Relaxed point defects in SrSc7In8Te16 (C2/m)

Each is one defect in a periodic cell, named by the atoms that it adds and removes. Nearby atoms may have rearranged, and its site needn't be the most stable one. Unless it was free, the lattice is the bulk crystal's, which may come from another functional.

One interstitial H atom (HIn8Sc7SrTe16), relaxed in r2SCAN with the lattice free:
33
Lattice="5.0039 0.0042 -7.9086 -7.4838 -8.6059 0.0212 -14.9959 0.0245 0.0152" pbc="T T T"
Sc -6.225 -6.449 -7.856
Sc -2.521 -4.25 -7.886
Te -11.13 -6.546 -6.273
Te -7.47 -4.276 -6.282
Te -3.683 -2.115 -6.262
Te -7.235 -0.049 -6.252
Te 0.122 -4.346 -6.174
Te 0.059 -0.02 -6.23
Te -3.801 -6.266 -6.132
Te -11.291 -2.332 -6.105
In -12.827 -3.807 -4.207
In -12.473 -8.543 -3.932
In -4.955 -8.432 -3.92
In -16.208 -6.484 -3.897
In -8.717 -6.401 -3.93
In -4.957 -4.177 -3.944
In -8.648 -2.166 -3.916
In -1.347 -2.071 -3.909
H -12.019 -5.251 -3.764
Te -13.569 -2.399 -1.836
Te -6.038 -6.213 -1.657
Te -9.937 -0.03 -1.68
Te -2.679 -0.015 -1.696
Te -13.707 -6.539 -1.604
Te -17.413 -4.283 -1.611
Te -9.885 -4.343 -1.607
Te -6.206 -2.157 -1.584
Sr -22.429 -8.578 -0.003
Sc -18.595 -6.497 0.005
Sc -14.942 -4.491 0.001
Sc -11.108 -2.184 -0.012
Sc -3.745 -2.141 -0.009
Sc -7.429 -0.018 0.001
